Relaxed surfaces of Nb2C (P-3m1)

Miller indices refer to the conventional cell with roughly a = 3.1 Å, c = 5.0 Å. A slab's termination, or an adsorbate's site, needn't be the most stable one. Unless it was free, the lattice is the bulk crystal's, which may come from another functional.

A (0001) slab with OH added as an adsorbate (C6HNb12O), relaxed in RPBE with the first 9 atoms held:
20
Lattice="0 5.4586 0 -4.7272 2.7293 0 0 0 22.2896" pbc="T T F"
Nb -1.576 0.91 6.184
Nb -3.151 3.639 6.184
Nb 0 3.639 6.184
C 0 0 7.378
C -1.576 2.729 7.378
C -3.151 5.459 7.378
Nb -3.151 1.82 8.617
Nb 0 1.82 8.617
Nb -1.576 4.549 8.617
Nb -1.576 0.909 11.191
Nb -3.151 3.639 11.165
Nb 0 3.639 11.191
C -4.716 2.736 12.394
C -1.587 2.736 12.394
C -3.151 5.445 12.394
Nb -3.151 1.829 13.597
Nb -4.719 4.544 13.597
Nb -1.584 4.543 13.597
O -3.151 3.639 14.979
H -3.151 3.64 15.945

A (0001) slab with OH added as an adsorbate (C6HNb12O), relaxed in RPBE with the first 9 atoms held:
20
Lattice="0 5.4586 0 -4.7272 2.7293 0 0 0 22.2896" pbc="T T F"
Nb -1.576 0.91 6.184
Nb -3.151 3.639 6.184
Nb 0 3.639 6.184
C 0 0 7.378
C -1.576 2.729 7.378
C -3.151 5.459 7.378
Nb -3.151 1.82 8.617
Nb 0 1.82 8.617
Nb -1.576 4.549 8.617
Nb -1.588 0.917 11.16
Nb -3.138 3.647 11.16
Nb -4.727 6.353 11.16
C 0 0 12.336
C -1.575 2.73 12.429
C -3.151 5.459 12.429
Nb -3.191 1.843 13.609
Nb -4.727 4.503 13.609
Nb -1.536 4.572 13.609
O -4.726 2.729 15.03
H -4.725 2.731 15.999
